Relaxed surfaces of PdSn (Pnma)

Miller indices refer to the conventional cell with roughly a = 6.2 Å, b = 3.9 Å, c = 6.4 Å. A slab's termination, or an adsorbate's site, needn't be the most stable one. Unless it was free, the lattice is the bulk crystal's, which may come from another functional.

A (001) slab with C added as an adsorbate (CPd16Sn16), relaxed in RPBE with the first 22 atoms held:
33
Lattice="4.0387 6.2349 0 -4.0387 6.2349 0 0 0 26.0813" pbc="T T F"
Sn -3.029 7.282 5.966
Sn 1.01 7.282 5.966
Pd -1.01 2.831 6.695
Pd -1.01 9.066 6.695
Pd -1.01 6.123 7.394
Pd 3.029 6.123 7.394
Sn 1.01 4.27 7.791
Sn 1.01 10.505 7.791
Sn -1.01 1.854 9.237
Sn -1.01 8.089 9.237
Pd -3.029 6.226 9.759
Pd 1.01 6.226 9.759
Pd 1.01 3.19 10.518
Pd 1.01 9.425 10.518
Sn -1.01 5.025 11.188
Sn 3.029 5.025 11.188
Sn -3.029 7.445 12.393
Sn 1.01 7.445 12.393
Pd -1.01 3.045 13.063
Pd -1.01 9.28 13.063
Pd -1.01 6.244 13.822
Pd 3.029 6.244 13.822
Sn 1.01 4.4 14.404
Sn 1.01 10.539 14.354
Sn -0.922 1.933 15.805
Sn -1.083 8.168 15.806
Pd -3.022 6.231 16.193
Pd 1.017 6.424 16.263
Pd 1.017 3.49 16.94
Pd 1.017 9.431 16.892
C -3.022 4.986 17.887
Sn -0.897 5.246 18.05
Sn 2.93 5.247 18.052

A (001) slab with C added as an adsorbate (CPd16Sn16), relaxed in RPBE with the first 22 atoms held:
33
Lattice="4.0387 6.2349 0 -4.0387 6.2349 0 0 0 26.0813" pbc="T T F"
Sn -3.029 7.282 5.966
Sn 1.01 7.282 5.966
Pd -1.01 2.831 6.695
Pd -1.01 9.066 6.695
Pd -1.01 6.123 7.394
Pd 3.029 6.123 7.394
Sn 1.01 4.27 7.791
Sn 1.01 10.505 7.791
Sn -1.01 1.854 9.237
Sn -1.01 8.089 9.237
Pd -3.029 6.226 9.759
Pd 1.01 6.226 9.759
Pd 1.01 3.19 10.518
Pd 1.01 9.425 10.518
Sn -1.01 5.025 11.188
Sn 3.029 5.025 11.188
Sn -3.029 7.445 12.393
Sn 1.01 7.445 12.393
Pd -1.01 3.045 13.063
Pd -1.01 9.28 13.063
Pd -1.01 6.244 13.822
Pd 3.029 6.244 13.822
Sn 0.991 4.385 14.319
Sn 1.028 10.62 14.319
Sn -1.01 1.93 15.739
Sn -1.01 8.483 15.777
Pd -2.961 6.353 16.17
Pd 0.942 6.353 16.17
C -1.01 6.495 16.781
Pd 0.869 3.458 16.91
Pd 1.15 9.692 16.91
Sn 3.029 5.146 17.558
Sn -1.01 4.947 18.299

A (001) slab with CH3 added as an adsorbate (CH3Pd16Sn16), relaxed in RPBE with the first 22 atoms held:
36
Lattice="4.0387 6.2349 0 -4.0387 6.2349 0 0 0 26.0813" pbc="T T F"
Sn -3.029 7.282 5.966
Sn 1.01 7.282 5.966
Pd -1.01 2.831 6.695
Pd -1.01 9.066 6.695
Pd -1.01 6.123 7.394
Pd 3.029 6.123 7.394
Sn 1.01 4.27 7.791
Sn 1.01 10.505 7.791
Sn -1.01 1.854 9.237
Sn -1.01 8.089 9.237
Pd -3.029 6.226 9.759
Pd 1.01 6.226 9.759
Pd 1.01 3.19 10.518
Pd 1.01 9.425 10.518
Sn -1.01 5.025 11.188
Sn 3.029 5.025 11.188
Sn -3.029 7.445 12.393
Sn 1.01 7.445 12.393
Pd -1.01 3.045 13.063
Pd -1.01 9.28 13.063
Pd -1.01 6.244 13.822
Pd 3.029 6.244 13.822
Sn 1.018 4.381 14.344
Sn 1.001 10.614 14.343
Sn -1.01 1.918 15.772
Sn -1.013 8.239 15.801
Pd -3.012 6.354 16.203
Pd 0.989 6.357 16.207
Pd 0.93 3.405 16.902
Pd 1.085 9.637 16.899
Sn 3.028 5.109 17.527
Sn -1.013 5.221 17.674
C -1.034 5.799 19.815
H -1.323 6.854 19.894
H -0.034 5.65 20.24
H -1.765 5.173 20.343
